Relaxed surfaces of MoRu3 (P63/mmc)

Miller indices refer to the conventional cell with roughly a = 5.5 Å, c = 4.3 Å. A slab's termination, or an adsorbate's site, needn't be the most stable one. Unless it was free, the lattice is the bulk crystal's, which may come from another functional.

A (0001) slab with S added as an adsorbate (12 Mo, 36 Ru and 1 S atoms), relaxed in RPBE with the first 24 atoms held:
49
Lattice="0 9.5592 0 -8.2785 4.7796 0 0 0 21.1406" pbc="T T F"
Ru -1.384 0.799 6.102
Ru -2.759 3.181 6.102
Ru -6.894 5.579 6.102
Ru -4.144 5.579 6.102
Ru -1.375 5.579 6.102
Ru -5.519 7.961 6.102
Ru 0 7.961 6.102
Ru -6.903 10.358 6.102
Ru -4.135 10.358 6.102
Mo -5.519 3.186 6.186
Mo 0 3.186 6.186
Mo -2.759 7.966 6.186
Mo -2.759 1.593 8.141
Mo -5.519 6.373 8.141
Mo 0 6.373 8.141
Ru 0 1.61 8.202
Ru -6.884 3.975 8.202
Ru -4.154 3.975 8.202
Ru -1.365 3.975 8.202
Ru -2.759 6.39 8.202
Ru -6.913 8.754 8.202
Ru -4.125 8.754 8.202
Ru -1.394 8.754 8.202
Ru -5.519 11.169 8.202
Ru -1.392 0.808 10.433
Ru -2.755 3.17 10.433
Ru -6.886 5.588 10.433
Ru -4.144 5.579 10.435
Ru -1.363 5.582 10.433
Ru -5.522 7.95 10.433
Ru 0 7.96 10.435
Ru -6.915 10.361 10.433
Ru -4.134 10.359 10.435
Mo -5.519 3.187 10.488
Mo 0 3.187 10.507
Mo -2.759 7.966 10.488
Ru -6.893 3.983 12.534
Ru -4.141 3.979 12.534
Mo -5.483 6.353 12.452
Ru -2.756 6.378 12.534
Ru -4.136 8.759 12.534
Ru -1.384 8.763 12.534
Mo -2.794 11.133 12.452
Mo -8.278 11.193 12.452
Ru -5.521 11.157 12.534
Ru 0.001 1.518 12.596
Ru -1.445 4.021 12.596
Ru -6.832 8.801 12.596
S 0.001 3.187 14.202

A (0001) slab with S added as an adsorbate (12 Mo, 36 Ru and 1 S atoms), relaxed in RPBE with the first 24 atoms held:
49
Lattice="0 9.5592 0 -8.2785 4.7796 0 0 0 21.1406" pbc="T T F"
Ru -1.384 0.799 6.102
Ru -2.759 3.181 6.102
Ru -6.894 5.579 6.102
Ru -4.144 5.579 6.102
Ru -1.375 5.579 6.102
Ru -5.519 7.961 6.102
Ru 0 7.961 6.102
Ru -6.903 10.358 6.102
Ru -4.135 10.358 6.102
Mo -5.519 3.186 6.186
Mo 0 3.186 6.186
Mo -2.759 7.966 6.186
Mo -2.759 1.593 8.141
Mo -5.519 6.373 8.141
Mo 0 6.373 8.141
Ru 0 1.61 8.202
Ru -6.884 3.975 8.202
Ru -4.154 3.975 8.202
Ru -1.365 3.975 8.202
Ru -2.759 6.39 8.202
Ru -6.913 8.754 8.202
Ru -4.125 8.754 8.202
Ru -1.394 8.754 8.202
Ru -5.519 11.169 8.202
Ru -1.389 0.802 10.422
Ru -2.768 3.177 10.447
Ru -6.888 5.588 10.435
Ru -4.153 5.588 10.41
Ru -1.368 5.586 10.43
Ru -5.522 7.95 10.43
Ru -0.004 7.95 10.435
Ru -6.916 10.362 10.41
Ru -4.135 10.367 10.447
Mo -5.527 3.191 10.523
Mo -0.002 3.188 10.494
Mo -2.762 7.967 10.494
Mo -5.505 6.351 12.439
Mo -8.253 11.151 12.439
Mo -2.79 1.611 12.517
Ru -0.006 1.605 12.527
Ru -6.921 3.996 12.547
Ru -1.342 4.006 12.531
Ru -2.751 6.366 12.522
Ru -4.14 8.719 12.531
Ru -6.889 8.759 12.522
Ru -1.393 8.762 12.527
Ru -4.14 3.989 12.605
Ru -5.524 11.15 12.605
S -4.166 2.405 14.364

A (0001) slab (4 Mo and 12 Ru atoms), relaxed in r2SCAN:
16
Lattice="5.4621 0 0 -2.731 4.7303 0 0 0 21.0677" pbc="T T F"
Ru 0 1.58 7.35
Mo 2.731 1.577 7.434
Ru -1.363 3.941 7.35
Ru 1.363 3.941 7.35
Ru 1.38 0.797 9.428
Ru 4.082 0.797 9.428
Ru 2.731 3.137 9.428
Mo 0 3.154 9.367
Ru 0 1.593 11.64
Ru -1.351 3.934 11.64
Ru 1.351 3.934 11.64
Mo 2.731 1.577 11.701
Mo 0 3.154 13.634
Ru 1.368 0.79 13.717
Ru 4.094 0.79 13.717
Ru 2.731 3.151 13.717

A (0001) slab with H2O added as an adsorbate (2 H, 12 Mo, 1 O and 36 Ru atoms), relaxed in r2SCAN with the first 24 atoms held:
51
Lattice="0 9.4606 0 -8.1931 4.7303 0 0 0 21.0677" pbc="T T F"
Ru 0 1.58 6.1
Ru -6.825 3.941 6.1
Ru -4.099 3.941 6.1
Ru -1.363 3.941 6.1
Ru -2.731 6.31 6.1
Ru -6.83 8.671 6.1
Ru -4.094 8.671 6.1
Ru -1.368 8.671 6.1
Ru -5.462 11.04 6.1
Mo -2.731 1.577 6.184
Mo -5.462 6.307 6.184
Mo 0 6.307 6.184
Mo -5.462 3.154 8.117
Mo 0 3.154 8.117
Mo -2.731 7.884 8.117
Ru -1.38 0.797 8.178
Ru -2.731 3.137 8.178
Ru -6.813 5.527 8.178
Ru -4.111 5.527 8.178
Ru -1.351 5.527 8.178
Ru -5.462 7.867 8.178
Ru 0 7.867 8.178
Ru -6.842 10.257 8.178
Ru -4.082 10.257 8.178
Mo -2.731 1.577 10.442
Ru -0.001 1.598 10.397
Ru -6.811 3.932 10.384
Ru -4.111 3.932 10.386
Ru -1.348 3.93 10.396
Mo -5.463 6.306 10.439
Ru -2.731 6.326 10.384
Mo -0.002 6.307 10.438
Ru -6.848 8.66 10.4
Ru -4.081 8.663 10.384
Ru -1.382 8.665 10.386
Ru -5.462 11.055 10.383
Mo 0 3.154 12.431
Mo -2.733 7.881 12.386
Mo -5.465 12.614 12.386
Ru -2.751 3.156 12.46
Ru -6.818 5.504 12.459
Ru -4.103 5.524 12.468
Ru -1.374 5.534 12.459
Ru -5.445 7.883 12.46
Ru -4.096 10.249 12.465
Ru -1.374 10.23 12.459
Ru -6.821 10.267 12.458
Ru -8.191 12.607 12.468
O -8.184 7.882 14.75
H -7.322 7.504 14.983
H -8.147 8.815 15.01

A (0001) slab with H2O added as an adsorbate (2 H, 12 Mo, 1 O and 36 Ru atoms), relaxed in r2SCAN with the first 24 atoms held:
51
Lattice="0 9.4606 0 -8.1931 4.7303 0 0 0 21.0677" pbc="T T F"
Ru 0 1.58 6.1
Ru -6.825 3.941 6.1
Ru -4.099 3.941 6.1
Ru -1.363 3.941 6.1
Ru -2.731 6.31 6.1
Ru -6.83 8.671 6.1
Ru -4.094 8.671 6.1
Ru -1.368 8.671 6.1
Ru -5.462 11.04 6.1
Mo -2.731 1.577 6.184
Mo -5.462 6.307 6.184
Mo 0 6.307 6.184
Mo -5.462 3.154 8.117
Mo 0 3.154 8.117
Mo -2.731 7.884 8.117
Ru -1.38 0.797 8.178
Ru -2.731 3.137 8.178
Ru -6.813 5.527 8.178
Ru -4.111 5.527 8.178
Ru -1.351 5.527 8.178
Ru -5.462 7.867 8.178
Ru 0 7.867 8.178
Ru -6.842 10.257 8.178
Ru -4.082 10.257 8.178
Ru 0.001 1.595 10.384
Ru -6.814 3.936 10.388
Ru -4.101 3.931 10.394
Ru -1.358 3.932 10.391
Mo -5.461 6.308 10.442
Ru -2.73 6.322 10.389
Mo -0.002 6.309 10.444
Ru -6.842 8.665 10.39
Ru -4.084 8.663 10.389
Ru -1.379 8.665 10.392
Ru -5.464 11.054 10.383
Mo -2.732 1.585 10.463
Mo -8.183 7.885 12.375
Mo -2.735 7.881 12.383
Mo -5.474 12.616 12.373
Ru -2.726 3.166 12.513
Ru -6.826 5.52 12.471
Ru -4.111 5.536 12.467
Ru -1.357 5.536 12.464
Ru -5.466 7.877 12.474
Ru -4.097 10.223 12.462
Ru -1.371 10.222 12.463
Ru -6.825 10.255 12.471
Ru -8.183 12.609 12.473
O -2.67 3.044 14.837
H -3.105 2.201 15.025
H -3.298 3.728 15.106

A (0001) slab with NH3 added as an adsorbate (3 H, 12 Mo, 1 N and 36 Ru atoms), relaxed in r2SCAN with the first 24 atoms held:
52
Lattice="0 9.4606 0 -8.1931 4.7303 0 0 0 21.0677" pbc="T T F"
Ru 0 1.58 6.1
Ru -6.825 3.941 6.1
Ru -4.099 3.941 6.1
Ru -1.363 3.941 6.1
Ru -2.731 6.31 6.1
Ru -6.83 8.671 6.1
Ru -4.094 8.671 6.1
Ru -1.368 8.671 6.1
Ru -5.462 11.04 6.1
Mo -2.731 1.577 6.184
Mo -5.462 6.307 6.184
Mo 0 6.307 6.184
Mo -5.462 3.154 8.117
Mo 0 3.154 8.117
Mo -2.731 7.884 8.117
Ru -1.38 0.797 8.178
Ru -2.731 3.137 8.178
Ru -6.813 5.527 8.178
Ru -4.111 5.527 8.178
Ru -1.351 5.527 8.178
Ru -5.462 7.867 8.178
Ru 0 7.867 8.178
Ru -6.842 10.257 8.178
Ru -4.082 10.257 8.178
Mo -2.731 1.576 10.437
Ru 0 1.6 10.398
Ru -6.811 3.932 10.384
Ru -4.113 3.932 10.384
Ru -1.345 3.93 10.398
Mo -5.462 6.307 10.437
Ru -2.731 6.326 10.384
Mo 0 6.307 10.436
Ru -6.848 8.66 10.398
Ru -4.08 8.662 10.384
Ru -1.382 8.663 10.384
Ru -5.462 11.056 10.384
Mo -5.462 3.153 12.388
Mo 0 3.153 12.45
Mo -2.731 7.884 12.389
Ru -2.753 3.154 12.454
Ru -6.817 5.498 12.454
Ru -4.102 5.522 12.467
Ru -1.377 5.537 12.455
Ru -5.441 7.885 12.455
Ru 0 7.878 12.467
Ru -1.375 10.23 12.455
Ru -6.816 10.268 12.454
Ru -4.091 10.251 12.467
N -0.003 3.15 14.75
H -0.835 2.686 15.105
H -7.381 7.392 15.109
H -8.183 8.83 15.109

A (0001) slab with NH3 added as an adsorbate (3 H, 12 Mo, 1 N and 36 Ru atoms), relaxed in r2SCAN with the first 24 atoms held:
52
Lattice="0 9.4606 0 -8.1931 4.7303 0 0 0 21.0677" pbc="T T F"
Ru 0 1.58 6.1
Ru -6.825 3.941 6.1
Ru -4.099 3.941 6.1
Ru -1.363 3.941 6.1
Ru -2.731 6.31 6.1
Ru -6.83 8.671 6.1
Ru -4.094 8.671 6.1
Ru -1.368 8.671 6.1
Ru -5.462 11.04 6.1
Mo -2.731 1.577 6.184
Mo -5.462 6.307 6.184
Mo 0 6.307 6.184
Mo -5.462 3.154 8.117
Mo 0 3.154 8.117
Mo -2.731 7.884 8.117
Ru -1.38 0.797 8.178
Ru -2.731 3.137 8.178
Ru -6.813 5.527 8.178
Ru -4.111 5.527 8.178
Ru -1.351 5.527 8.178
Ru -5.462 7.867 8.178
Ru 0 7.867 8.178
Ru -6.842 10.257 8.178
Ru -4.082 10.257 8.178
Ru -0.008 1.584 10.387
Ru -6.816 3.935 10.387
Ru -4.11 3.936 10.388
Ru -1.351 3.934 10.381
Mo -5.461 6.304 10.444
Ru -2.73 6.319 10.385
Ru -6.838 8.665 10.385
Ru -4.083 8.663 10.381
Ru -1.376 8.675 10.387
Mo -8.19 11.038 10.444
Ru -5.464 11.051 10.388
Mo -2.72 1.57 10.47
Mo -5.467 3.156 12.379
Mo -8.184 7.894 12.366
Mo -2.736 7.87 12.366
Ru -2.76 3.168 12.46
Ru -6.804 5.521 12.466
Ru -4.099 5.53 12.478
Ru -1.362 5.517 12.473
Ru -5.459 7.881 12.473
Ru -6.839 10.245 12.477
Ru -1.355 10.241 12.547
Ru -4.121 10.266 12.462
Ru -8.184 12.594 12.467
N -1.459 0.85 14.782
H -1.559 1.8 15.121
H -2.239 9.767 15.136
H -0.6 0.461 15.158

A (0001) slab (6 Mo and 18 Ru atoms), relaxed in r2SCAN:
24
Lattice="5.4621 0 0 -2.731 4.7303 0 0 0 25.3929" pbc="T T F"
Ru 0 1.572 7.352
Mo 2.731 1.577 7.429
Ru -1.369 3.944 7.352
Ru 1.369 3.944 7.352
Ru 1.376 0.794 9.409
Ru 4.086 0.794 9.409
Ru 2.731 3.142 9.409
Mo 0 3.154 9.443
Ru 0 1.57 11.599
Ru -1.371 3.945 11.599
Ru 1.371 3.945 11.599
Mo 2.731 1.577 11.697
Mo 0 3.154 13.696
Ru 1.36 0.785 13.794
Ru 4.102 0.785 13.794
Ru 2.731 3.16 13.794
Mo 2.731 1.577 15.95
Ru 0 1.589 15.983
Ru -1.355 3.936 15.983
Ru 1.355 3.936 15.983
Ru 1.362 0.786 18.041
Ru 4.1 0.786 18.041
Mo 0 3.154 17.964
Ru 2.731 3.158 18.041

A (10-10) slab (6 Mo and 18 Ru atoms), relaxed in r2SCAN:
24
Lattice="4.3251 0 0 0 5.4621 0 0 0 27.1941" pbc="T T F"
Ru 1.081 1.385 7.386
Ru 1.081 4.077 7.386
Ru 3.244 2.731 8.076
Mo 3.244 0 8.17
Ru 1.081 0 9.636
Mo 1.081 2.731 9.64
Ru 3.244 1.359 10.423
Ru 3.244 4.103 10.423
Ru 1.081 1.362 12.032
Ru 1.081 4.1 12.032
Ru 3.244 0 12.798
Mo 3.244 2.731 12.841
Mo 1.081 0 14.354
Ru 1.081 2.731 14.396
Ru 3.244 1.369 15.162
Ru 3.244 4.093 15.162
Ru 1.081 1.372 16.771
Ru 1.081 4.09 16.771
Mo 3.244 0 17.554
Ru 3.244 2.731 17.558
Mo 1.081 2.731 19.024
Ru 1.081 0 19.118
Ru 3.244 1.346 19.808
Ru 3.244 4.116 19.808

A (10-13) slab (16 Mo and 48 Ru atoms), relaxed in r2SCAN:
64
Lattice="5.4621 0 0 2.731 14.8354 0 0 0 25.8425" pbc="T T F"
Ru 1.384 2.823 7.464
Ru 4.078 2.823 7.464
Ru 5.462 0.629 8.068
Mo 2.731 0.591 8.16
Ru 5.462 7.143 8.377
Mo 2.731 7.179 8.428
Ru 4.095 13.169 8.734
Ru 6.829 13.168 8.733
Ru 1.337 4.973 8.829
Ru 4.125 4.973 8.829
Ru 5.462 10.908 9.423
Mo 2.731 10.911 9.504
Ru 2.731 2.671 9.607
Mo 5.462 2.657 9.64
Ru 4.089 8.646 9.976
Ru 6.835 8.645 9.976
Ru 1.367 0.426 10.268
Ru 4.095 0.426 10.268
Ru 2.731 6.299 10.674
Mo 5.462 6.334 10.783
Ru 2.731 13.009 10.947
Mo 5.462 12.999 10.957
Ru 1.366 4.097 11.385
Ru 4.096 4.097 11.385
Ru 4.087 10.753 11.649
Ru 6.837 10.753 11.649
Ru 5.462 1.819 12.145
Mo 2.731 1.832 12.2
Mo 2.731 8.475 12.333
Ru 5.462 8.497 12.321
Ru 4.092 14.381 12.813
Ru 6.832 14.381 12.812
Ru 1.37 6.24 13.03
Ru 4.093 6.24 13.03
Mo 2.731 12.146 13.51
Ru 5.462 12.125 13.522
Mo 5.462 3.954 13.643
Ru 2.731 3.966 13.697
Ru 4.087 9.868 14.194
Ru 6.837 9.868 14.193
Ru 1.365 1.689 14.457
Ru 4.097 1.689 14.457
Ru 2.731 7.612 14.895
Mo 5.462 7.623 14.885
Mo 5.462 14.287 15.06
Ru 2.731 14.322 15.168
Ru 1.364 5.359 15.574
Ru 4.098 5.359 15.574
Ru 4.089 11.976 15.866
Ru 6.835 11.976 15.866
Mo 2.731 3.129 16.202
Ru 5.462 3.115 16.235
Mo 2.731 9.71 16.338
Ru 5.462 9.713 16.42
Ru 1.394 0.813 17.014
Ru 4.069 0.813 17.014
Ru 4.095 7.453 17.109
Ru 6.829 7.453 17.109
Mo 2.731 13.443 17.415
Ru 5.462 13.478 17.466
Mo 5.462 5.195 17.682
Ru 2.731 5.157 17.774
Ru 1.347 2.963 18.379
Ru 4.115 2.963 18.379

A (20-21) slab (10 Mo and 30 Ru atoms), relaxed in r2SCAN:
40
Lattice="5.4621 0 0 2.731 9.8592 0 0 0 23.2264" pbc="T T F"
Ru 2.731 4.366 7.349
Ru 4.186 9.27 7.369
Ru 6.741 9.27 7.369
Mo 5.463 4.428 7.468
Ru 5.461 1.597 7.654
Mo 2.731 1.857 7.713
Ru 4.079 6.614 7.682
Ru 6.845 6.613 7.681
Ru 2.731 8.163 9.347
Ru 1.351 3.199 9.359
Ru 4.111 3.199 9.359
Mo 5.462 8.164 9.421
Ru 1.387 0.552 9.652
Ru 4.075 0.551 9.652
Mo 2.731 5.493 9.684
Ru 5.462 5.491 9.696
Ru 5.462 2.086 11.435
Ru 4.1 7.023 11.435
Ru 6.825 7.023 11.435
Mo 2.731 2.097 11.474
Ru 1.362 4.361 11.791
Ru 4.099 4.361 11.792
Mo 2.731 9.288 11.753
Ru 5.462 9.299 11.791
Mo 2.731 5.892 13.542
Ru 5.462 5.894 13.531
Ru 1.344 0.974 13.574
Ru 4.118 0.974 13.574
Mo 5.462 3.22 13.806
Ru 2.731 3.221 13.88
Ru 4.111 8.185 13.867
Ru 6.813 8.185 13.867
Ru 1.383 4.771 15.545
Ru 4.079 4.771 15.545
Mo 2.731 9.528 15.514
Ru 5.463 9.787 15.572
Mo 5.461 6.957 15.758
Ru 1.276 2.114 15.858
Ru 4.183 2.115 15.858
Ru 2.731 7.019 15.878
